Relaxed structures: Pnma LaYO3(100) on P4/nmm SrHCl(001)

2 cells of LaYO3(100) on 6 of SrHCl(001), with [001] along [110]; the film is strained by +2.1% and −1.6% in the plane and −0.1% along its normal. The learned potential PET-MAD placed the film on the substrate, for up to three pairs of terminations. DFT then relaxed up to 6 Å on each side of the interface, with the rest of the substrate held and the rest of the film rigid, and the same atoms of each slab alone.

The interface (36 Cl, 36 H, 24 La, 72 O, 36 Sr and 24 Y atoms), relaxed in r2SCAN+rVV10:
228
Lattice="4.0846 4.0846 0 -12.2537 12.2537 0 0 0 51.2" pbc="T T F"
Cl -2.04 4.09 6.874
Cl 2.045 4.09 6.874
Cl -6.124 8.174 6.874
Cl -2.04 8.174 6.874
Cl -10.209 12.259 6.874
Cl -6.124 12.259 6.874
Sr 0.003 2.046 7.987
Sr -4.081 6.13 7.987
Sr 0.003 6.13 7.987
Sr -8.166 10.215 7.987
Sr -4.081 10.215 7.987
Sr -8.166 14.299 7.987
H 0.001 0.001 9.392
H -2.044 2.044 9.391
H 2.04 2.044 9.391
H -4.084 4.086 9.392
H 0.001 4.086 9.392
H -6.129 6.129 9.391
H -2.044 6.129 9.391
H -8.168 8.17 9.392
H -4.084 8.17 9.392
H -10.213 10.213 9.391
H -6.129 10.213 9.391
H -8.168 12.255 9.392
Sr -2.043 4.087 10.787
Sr 2.041 4.087 10.787
Sr -6.128 8.171 10.787
Sr -2.043 8.171 10.787
Sr -10.213 12.256 10.787
Sr -6.128 12.256 10.787
Cl 0 2.042 11.838
Cl -4.085 6.127 11.838
Cl 0 6.127 11.838
Cl -8.169 10.211 11.838
Cl -4.085 10.211 11.838
Cl -8.169 14.296 11.838
Cl -2.042 4.085 13.895
Cl 2.042 4.085 13.895
Cl -6.127 8.169 13.895
Cl -2.042 8.169 13.895
Cl -10.211 12.254 13.895
Cl -6.127 12.254 13.895
Sr 0 2.042 14.929
Sr -4.085 6.127 14.929
Sr 0 6.127 14.929
Sr -8.169 10.211 14.929
Sr -4.085 10.211 14.929
Sr -8.169 14.296 14.929
H 0 0 16.338
H -2.042 2.042 16.338
H 2.042 2.042 16.338
H -4.085 4.085 16.338
H 0 4.085 16.338
H -6.127 6.127 16.338
H -2.042 6.127 16.338
H -8.169 8.169 16.338
H -4.085 8.169 16.338
H -10.211 10.211 16.338
H -6.127 10.211 16.338
H -8.169 12.254 16.338
Sr -2.042 4.085 17.746
Sr 2.042 4.085 17.746
Sr -6.127 8.169 17.746
Sr -2.042 8.169 17.746
Sr -10.211 12.254 17.746
Sr -6.127 12.254 17.746
Cl 0 2.042 18.781
Cl -4.085 6.127 18.781
Cl 0 6.127 18.781
Cl -8.169 10.211 18.781
Cl -4.085 10.211 18.781
Cl -8.169 14.296 18.781
Cl -2.042 4.085 20.837
Cl 2.042 4.085 20.837
Cl -6.127 8.169 20.837
Cl -2.042 8.169 20.837
Cl -10.211 12.254 20.837
Cl -6.127 12.254 20.837
Sr -0.042 2.051 21.85
Sr -8.155 14.264 21.757
Sr -4.042 6.133 21.915
Sr -0.037 6.111 21.888
Sr -8.177 10.224 21.892
Sr -4.089 10.229 21.898
H -10.163 14.188 23.116
H -8.11 16.253 23.124
H -0.018 4.059 23.158
H -8.157 12.31 23.24
H -6.192 14.269 23.245
H -4.04 4.071 23.262
H 1.976 6.152 23.268
H -6.12 10.261 23.312
H -4.116 12.26 23.329
H -6.101 6.263 23.386
H -4.152 8.205 23.409
H -2.072 6.087 23.456
Sr 2.057 3.995 24.261
Sr -1.895 8.255 24.602
Sr -10.225 12.211 24.623
Sr -6.207 12.337 24.7
Sr -6.239 8.323 24.818
Sr -2.321 3.909 25.199
Cl 0.11 1.86 25.408
Cl -8.261 10.339 25.454
Cl -8.419 14.398 25.774
Cl -4.194 10.312 25.887
Cl 0.324 5.364 26.009
O -4.452 4.457 26.337
Cl -3.1 6.927 26.793
O -1.441 3.209 27.521
O -9.975 11.972 27.468
O -6.87 9.008 27.552
O -6.358 12.627 27.848
La 1.202 1.84 28.195
Y -1.226 8.466 28.29
Y -4.314 11.725 28.347
Y 1.676 5.613 28.429
Y -7.334 14.675 28.354
La -7.965 11.065 28.496
O 3.675 4.392 28.64
La -4.993 8.094 28.64
O -2.404 10.46 28.7
La -1.789 4.927 28.854
O -0.237 6.58 28.895
O 0.872 3.781 29.545
O -9.103 13.943 29.564
O -5.1 10.14 29.706
O -2.875 7.872 29.76
O -4.035 5.016 30.011
O -8.098 8.853 30.151
O -10.349 10.943 30.217
O -1.903 2.398 30.368
O -7.424 11.694 30.947
La 3.161 3.884 31.061
La -2.929 9.978 31.089
O -1.344 5.391 31.227
Y -6.453 9.683 31.431
Y -9.461 12.652 31.382
Y -0.276 3.401 31.471
Y -3.318 6.508 31.465
O -5.385 7.614 31.506
La 0.263 7.068 31.555
O 0.749 1.36 31.708
La -5.825 13.265 31.707
O 1.403 4.234 32.623
O -2.57 8.215 32.625
O -4.724 10.361 32.623
O -8.696 14.342 32.625
O -1.54 3.107 33.243
O -3.702 5.249 33.237
O -7.667 9.234 33.243
O -9.829 11.376 33.237
La 1.324 2.006 34.137
O -0.312 6.493 34.093
La -4.803 8.133 34.137
O -6.439 12.62 34.093
Y 1.752 5.49 34.449
Y -4.375 11.617 34.449
Y -1.315 8.556 34.451
Y -7.442 14.682 34.451
O -0.274 0.405 34.802
La -1.909 4.891 34.758
O -6.401 6.532 34.802
La -8.035 11.018 34.758
O 0.958 3.789 35.654
O -3.008 7.773 35.663
O -5.169 9.916 35.654
O -9.135 13.9 35.663
O -1.989 2.67 36.271
O -4.149 4.813 36.279
O -8.116 8.796 36.271
O -10.276 10.939 36.279
O -1.296 5.509 37.13
O -7.423 11.636 37.13
La 3.196 3.868 37.176
La -2.93 9.995 37.176
Y -0.293 3.447 37.482
Y -3.353 6.512 37.484
Y -6.42 9.574 37.482
Y -9.48 12.638 37.484
O 0.71 1.387 37.839
La 0.304 7.112 37.795
O -5.417 7.514 37.839
La -5.823 13.239 37.795
O 1.403 4.234 38.693
O -2.57 8.215 38.695
O -4.724 10.361 38.693
O -8.696 14.342 38.695
O -1.54 3.107 39.313
O -3.702 5.249 39.307
O -7.667 9.234 39.313
O -9.829 11.376 39.307
La 1.316 2 40.183
La -4.811 8.127 40.183
O -0.283 6.523 40.263
O -6.41 12.65 40.263
Y 1.777 5.502 40.54
Y -1.306 8.582 40.543
Y -4.35 11.629 40.54
Y -7.432 14.708 40.543
O -0.282 0.397 40.946
La -1.934 4.872 40.863
O -6.409 6.524 40.946
La -8.06 10.999 40.863
O 0.859 3.792 41.641
O -3.017 7.668 41.641
O -5.268 9.919 41.641
O -9.144 13.795 41.641
O -1.929 2.766 42.308
O -4.04 4.878 42.308
O -8.055 8.893 42.308
O -10.167 11.005 42.308
O -1.402 5.403 43.321
O -7.529 11.53 43.321
La 3.302 3.979 43.388
La -2.825 10.106 43.388
Y -0.119 3.487 43.501
Y -3.317 6.687 43.5
Y -6.245 9.614 43.501
Y -9.444 12.814 43.5
La 0.187 6.989 43.689
La -5.94 13.116 43.689
O 0.8 1.476 43.848
O -5.327 7.603 43.848
O 1.336 4.891 44.337
O -1.911 8.143 44.338
O -4.791 11.018 44.337
O -8.038 14.27 44.338

The strained slab of Pnma LaYO3(100) alone (24 La, 72 O and 24 Y atoms), relaxed in r2SCAN+rVV10:
120
Lattice="4.0846 4.0846 0 -12.2537 12.2537 0 0 0 30.24" pbc="T T F"
O -0.929 3.028 6.759
O -3.779 5.879 6.756
O -7.053 9.154 6.758
O -9.905 12.005 6.756
O -0.233 6.573 7.225
O -6.36 12.699 7.226
La 1.189 1.865 7.4
La -4.939 7.994 7.4
Y 1.764 5.649 7.583
Y -1.156 8.57 7.582
Y -4.363 11.777 7.582
Y -7.283 14.696 7.582
O 3.678 4.356 7.723
La -1.824 4.984 7.712
O -2.448 10.484 7.725
La -7.951 11.11 7.715
O 1.04 3.85 8.773
O -2.952 7.844 8.776
O -5.087 9.979 8.774
O -9.079 13.97 8.775
O -4.272 4.811 9.445
O -8.122 8.658 9.447
O -10.401 10.94 9.446
O -1.993 2.522 9.451
La 3.163 3.843 10.222
O -1.318 5.487 10.152
La -2.963 9.968 10.222
O -7.444 11.615 10.153
Y -0.296 3.462 10.545
Y -3.342 6.509 10.549
Y -6.423 9.59 10.546
Y -9.469 12.636 10.549
O 0.726 1.403 10.798
O -5.401 7.53 10.797
La 0.286 7.09 10.905
La -5.842 13.219 10.905
O 1.39 4.219 11.776
O -2.583 8.2 11.779
O -4.737 10.346 11.776
O -8.71 14.327 11.779
O -1.554 3.092 12.396
O -3.715 5.234 12.39
O -7.681 9.219 12.396
O -9.842 11.361 12.39
O -0.325 6.478 13.246
O -6.452 12.605 13.246
La 1.311 1.991 13.291
La -4.816 8.118 13.291
Y 1.739 5.475 13.602
Y -1.328 8.54 13.605
Y -4.388 11.602 13.602
Y -7.455 14.667 13.605
La -1.922 4.876 13.912
La -8.049 11.003 13.912
O -0.288 0.39 13.956
O -6.415 6.517 13.956
O 0.945 3.774 14.807
O -3.021 7.758 14.816
O -5.182 9.901 14.807
O -9.148 13.885 14.816
O -2.002 2.655 15.424
O -4.163 4.798 15.433
O -8.129 8.781 15.424
O -10.289 10.924 15.433
La 3.183 3.853 16.33
O -1.309 5.494 16.283
La -2.944 9.98 16.33
O -7.436 11.621 16.283
Y -0.307 3.432 16.635
Y -3.367 6.497 16.638
Y -6.434 9.559 16.635
Y -9.494 12.623 16.638
La 0.291 7.097 16.949
La -5.836 13.224 16.949
O 0.696 1.372 16.993
O -5.43 7.499 16.993
O 1.39 4.219 17.846
O -2.583 8.2 17.849
O -4.737 10.346 17.846
O -8.71 14.327 17.849
O -1.554 3.092 18.466
O -3.715 5.234 18.46
O -7.681 9.219 18.466
O -9.842 11.361 18.46
La 1.302 1.985 19.337
La -4.824 8.112 19.337
O -0.296 6.508 19.417
O -6.423 12.635 19.417
Y 1.763 5.487 19.693
Y -1.319 8.566 19.697
Y -4.363 11.614 19.693
Y -7.446 14.693 19.697
La -1.947 4.857 20.017
La -8.074 10.984 20.017
O -0.296 0.382 20.099
O -6.423 6.509 20.099
O 0.846 3.777 20.794
O -3.03 7.653 20.795
O -5.281 9.904 20.794
O -9.157 13.78 20.795
O -1.942 2.751 21.462
O -4.053 4.863 21.461
O -8.069 8.877 21.462
O -10.18 10.99 21.461
La 3.288 3.964 22.542
O -1.415 5.388 22.474
La -2.838 10.091 22.542
O -7.542 11.514 22.474
Y -0.132 3.472 22.654
Y -3.33 6.672 22.653
Y -6.259 9.599 22.654
Y -9.457 12.799 22.653
La 0.174 6.974 22.842
La -5.953 13.101 22.842
O 0.786 1.461 23.001
O -5.34 7.588 23.001
O 1.323 4.876 23.491
O -1.925 8.128 23.491
O -4.804 11.002 23.491
O -8.052 14.255 23.491
